Relaxed structures from a DFT study of the C11b MoSi2(110) / 4 atomic planes of hcp Ru(0001) / C11b MoSi2(110) junction

They can include metastable forms and reference structures, such as a clean host or a free molecule. Learned potentials proposed many of the starting structures, and made any amorphous part.

The stack (10 Mo, 12 Ru and 20 Si atoms), relaxed in r2SCAN under constraints:
42
Lattice="4.5729 0 0 2.2793 3.9643 0 0 0 43" pbc="T T F"
Si 1.126 0.651 6.5
Mo 3.426 1.982 6.5
Si 5.727 3.313 6.5
Mo 0 0 8.755
Si 2.301 1.331 8.755
Si 4.552 2.633 8.755
Si 1.127 0.652 11.011
Mo 3.427 1.982 11.001
Si 5.726 3.311 11.011
Si 2.296 1.324 13.27
Si 4.557 2.639 13.268
Mo 2.279 3.964 13.26
Si 1.079 0.724 15.532
Mo 3.423 1.98 15.458
Si 5.772 3.24 15.528
Ru 2.288 0.003 17.418
Ru 4.56 1.342 17.83
Ru 2.298 2.64 17.825
Ru 3.829 0.034 19.923
Ru 1.549 1.352 19.909
Ru 3.83 2.673 19.894
Ru 2.304 0.028 22.022
Ru 4.585 1.338 22.06
Ru 2.292 2.679 22.051
Ru 1.525 1.338 24.123
Ru 3.807 2.686 24.121
Ru 3.818 0.036 24.509
Si 3.773 1.437 26.409
Si 1.531 2.592 26.409
Mo 1.518 0.029 26.478
Si 2.649 0.684 28.672
Mo 4.941 2.012 28.678
Si 2.663 3.343 28.668
Mo 1.516 0.032 30.937
Si 3.815 1.363 30.928
Si 6.069 2.664 30.928
Si 2.641 0.682 33.184
Mo 4.942 2.013 33.184
Si 2.669 3.344 33.184
Mo 1.516 0.031 35.439
Si 3.816 1.362 35.439
Si 6.067 2.664 35.439

The stack (10 Mo, 12 Ru and 20 Si atoms), relaxed in r2SCAN under constraints:
42
Lattice="4.5729 0 0 2.2793 3.9643 0 0 0 43" pbc="T T F"
Si 1.126 0.651 6.5
Mo 3.426 1.982 6.5
Si 5.727 3.313 6.5
Mo 0 0 8.755
Si 2.301 1.331 8.755
Si 4.552 2.633 8.755
Si 1.127 0.65 11.011
Mo 3.426 1.982 11.001
Si 5.725 3.313 11.011
Mo 0.001 0 13.26
Si 2.293 1.329 13.268
Si 4.56 2.634 13.27
Si 1.167 0.575 15.527
Mo 3.43 1.984 15.458
Si 5.687 3.39 15.532
Ru 5.709 1.981 17.416
Ru 3.417 0.679 17.829
Ru 3.419 3.287 17.825
Ru 4.916 0.662 19.922
Ru 2.627 1.976 19.893
Ru 4.91 3.295 19.909
Ru 5.681 1.981 22.023
Ru 3.407 0.657 22.059
Ru 3.39 3.312 22.05
Ru 2.63 2.003 24.122
Ru 4.935 3.309 24.123
Ru 4.922 0.673 24.508
Si 3.729 1.409 26.41
Si 3.845 3.928 26.409
Mo 6.073 2.663 26.479
Mo 2.647 0.684 28.679
Si 4.942 2.008 28.673
Si 2.629 3.322 28.669
Si 1.52 0.031 30.929
Si 3.772 1.336 30.929
Mo 6.072 2.665 30.938
Mo 2.646 0.683 33.185
Si 4.947 2.014 33.185
Si 2.625 3.317 33.185
Si 1.521 0.032 35.44
Si 3.772 1.335 35.44
Mo 6.073 2.666 35.44

The stack (10 Mo, 12 Ru and 20 Si atoms), relaxed in r2SCAN under constraints:
42
Lattice="4.5729 0 0 2.2793 3.9643 0 0 0 43" pbc="T T F"
Si 1.126 0.651 6.5
Mo 3.426 1.982 6.5
Si 5.727 3.313 6.5
Mo 0 0 8.755
Si 2.301 1.331 8.755
Si 4.552 2.633 8.755
Si 1.125 0.653 11.007
Mo 3.426 1.981 11.013
Si 5.726 3.309 11.008
Si 2.257 1.344 13.239
Si 4.593 2.616 13.241
Mo 6.85 3.963 13.229
Mo 4.566 3.958 15.377
Si 4.655 1.292 15.469
Si 2.195 2.667 15.467
Ru 3.424 1.986 17.336
Ru 1.161 0.661 17.749
Ru 5.698 3.318 17.752
Ru 2.687 0.686 19.836
Ru 4.965 2.011 19.843
Ru 2.684 3.332 19.837
Ru 1.162 0.686 21.975
Ru 3.442 2.01 21.952
Ru 5.732 3.33 21.98
Ru 2.701 0.717 24.12
Ru 4.964 2.01 24.104
Ru 2.694 3.31 24.1
Si 1.226 0.741 26.193
Si 5.8 3.374 26.188
Mo 3.556 2.069 26.422
Si 3.566 0.696 28.49
Mo 1.242 2.064 28.493
Si 3.485 3.432 28.491
Mo 2.385 0.084 30.713
Si 4.683 1.414 30.71
Si 2.366 2.719 30.709
Si 3.51 0.735 32.966
Mo 1.238 2.066 32.966
Si 3.539 3.396 32.966
Mo 2.385 0.083 35.222
Si 4.685 1.414 35.222
Si 2.363 2.717 35.222

The stack (10 Mo, 12 Ru and 20 Si atoms), relaxed in r2SCAN under constraints:
42
Lattice="4.5729 0 0 2.2793 3.9643 0 0 0 43" pbc="T T F"
Mo 2.201 1.271 6.5
Si 4.502 2.602 6.5
Si 6.753 3.905 6.5
Si 1.076 0.62 8.755
Si 3.327 1.922 8.755
Mo 5.627 3.253 8.755
Mo 2.202 1.272 11.008
Si 4.499 2.601 11.012
Si 6.755 3.907 11.011
Si 1.083 0.553 13.231
Si 3.32 1.989 13.23
Mo 5.626 3.251 13.229
Mo 4.471 1.248 15.295
Si 2.207 2.61 15.534
Si 4.496 3.925 15.537
Ru 3.803 0.009 17.619
Ru 1.479 1.322 17.6
Ru 3.809 2.617 17.614
Ru 2.269 0 19.755
Ru 4.556 1.327 19.76
Ru 2.268 2.641 19.758
Ru 3.795 0.006 21.88
Ru 1.507 1.32 21.878
Ru 3.794 2.646 21.883
Ru 2.253 0.029 24.025
Ru 4.583 1.325 24.037
Ru 2.259 2.638 24.02
Si 3.852 0.036 26.103
Si 3.841 2.685 26.101
Mo 1.587 1.399 26.343
Si 2.737 0.657 28.408
Si 4.974 2.093 28.407
Mo 2.71 3.359 28.409
Si 1.558 0.044 30.626
Mo 3.856 1.373 30.631
Si 1.582 2.703 30.627
Si 2.73 0.722 32.883
Si 4.981 2.024 32.883
Mo 2.709 3.355 32.883
Si 1.555 0.042 35.139
Mo 3.855 1.373 35.139
Si 1.583 2.704 35.139

The stack (10 Mo, 12 Ru and 20 Si atoms), relaxed in r2SCAN under constraints:
42
Lattice="4.5729 0 0 2.2793 3.9643 0 0 0 43" pbc="T T F"
Si 1.126 0.651 6.5
Mo 3.426 1.982 6.5
Si 5.727 3.313 6.5
Mo 0 0 8.755
Si 2.301 1.331 8.755
Si 4.552 2.633 8.755
Si 1.128 0.652 11.018
Mo 3.426 1.982 10.995
Si 5.725 3.311 11.019
Si 2.291 1.321 13.264
Si 4.565 2.635 13.264
Mo 2.283 3.958 13.252
Mo 3.416 2.003 15.418
Si 1.143 0.644 15.607
Si 5.723 3.293 15.603
Ru 2.718 0.626 17.721
Ru 4.957 1.921 17.72
Ru 2.705 3.231 17.723
Ru 5.742 3.247 19.85
Ru 1.179 0.602 19.877
Ru 3.461 1.921 19.851
Ru 2.702 0.591 21.991
Ru 4.986 1.919 21.991
Ru 2.701 3.236 21.99
Ru 3.453 1.937 24.076
Ru 5.728 3.253 24.078
Ru 1.167 0.612 24.415
Si 2.32 1.312 26.397
Si 2.267 3.926 26.399
Mo 4.579 2.618 26.469
Mo 1.153 0.638 28.701
Si 3.452 1.968 28.687
Si 5.707 3.273 28.686
Si 2.281 1.29 30.938
Si 2.305 3.949 30.938
Mo 4.58 2.62 30.954
Mo 1.154 0.637 33.198
Si 3.454 1.968 33.198
Si 5.705 3.271 33.198
Si 2.279 1.288 35.453
Mo 4.58 2.619 35.453
Si 2.307 3.95 35.453

The stack (10 Mo, 12 Ru and 20 Si atoms), relaxed in r2SCAN under constraints:
42
Lattice="4.5729 0 0 2.2793 3.9643 0 0 0 43" pbc="T T F"
Si 1.126 0.651 6.5
Mo 3.426 1.982 6.5
Si 5.727 3.313 6.5
Mo 0 0 8.755
Si 2.301 1.331 8.755
Si 4.552 2.633 8.755
Si 1.129 0.651 11.018
Mo 3.426 1.982 10.994
Si 5.725 3.311 11.018
Mo 2.283 3.957 13.249
Si 2.292 1.319 13.262
Si 4.566 2.634 13.261
Mo 3.418 1.999 15.415
Si 1.145 0.643 15.605
Si 5.725 3.292 15.603
Ru 2.72 0.627 17.712
Ru 4.958 1.92 17.712
Ru 2.706 3.229 17.713
Ru 1.176 0.606 19.862
Ru 3.461 1.921 19.862
Ru 5.741 3.245 19.859
Ru 2.702 0.601 21.985
Ru 4.981 1.926 21.982
Ru 2.693 3.24 21.981
Ru 1.164 0.617 24.131
Ru 3.485 1.926 24.133
Ru 5.723 3.22 24.131
Si 2.721 0.556 26.24
Si 2.728 3.205 26.239
Mo 5.029 1.849 26.428
Si 3.881 1.213 28.583
Si 1.581 2.529 28.582
Mo 3.869 3.855 28.595
Si 2.721 0.537 30.826
Si 2.745 3.196 30.826
Mo 5.02 1.866 30.85
Si 3.895 1.215 33.089
Si 1.573 2.517 33.089
Mo 3.873 3.848 33.089
Si 2.719 0.535 35.344
Mo 5.02 1.866 35.344
Si 2.748 3.197 35.344

One of the parted halves (5 Mo, 12 Ru and 10 Si atoms), relaxed in r2SCAN with the first 6 atoms held:
27
Lattice="4.5729 0 0 2.2793 3.9643 0 0 0 43" pbc="T T F"
Si 1.126 0.651 6.5
Mo 3.426 1.982 6.5
Si 5.727 3.313 6.5
Mo 0 0 8.755
Si 2.301 1.331 8.755
Si 4.552 2.633 8.755
Si 1.127 0.651 11.01
Mo 3.427 1.981 11
Si 5.727 3.31 11.011
Si 2.297 1.322 13.269
Si 4.556 2.636 13.266
Mo 2.28 3.961 13.26
Si 1.08 0.718 15.533
Mo 3.426 1.976 15.455
Si 5.775 3.232 15.528
Ru 4.573 3.957 17.419
Ru 4.563 1.331 17.811
Ru 2.298 2.631 17.81
Ru 3.831 0.025 19.896
Ru 1.544 1.344 19.904
Ru 3.825 2.665 19.898
Ru 2.307 0.024 22.03
Ru 4.588 1.345 22.058
Ru 2.3 2.665 22.058
Ru 3.833 0.024 24.128
Ru 1.543 1.344 24.128
Ru 3.827 2.669 24.13

One of the parted halves (5 Mo and 10 Si atoms), relaxed in r2SCAN with the first 6 atoms held:
15
Lattice="4.5729 0 0 2.2793 3.9643 0 0 0 43" pbc="T T F"
Si 2.641 0.682 33.184
Mo 4.942 2.013 33.184
Si 2.669 3.344 33.184
Mo 1.516 0.031 35.439
Si 3.816 1.362 35.439
Si 6.067 2.664 35.439
Si 3.833 1.376 26.431
Si 6.048 2.651 26.431
Mo 1.514 0.031 26.523
Si 2.638 0.681 28.655
Mo 4.941 2.013 28.703
Si 2.671 3.346 28.655
Mo 1.515 0.031 30.942
Si 3.809 1.359 30.928
Si 6.073 2.668 30.928
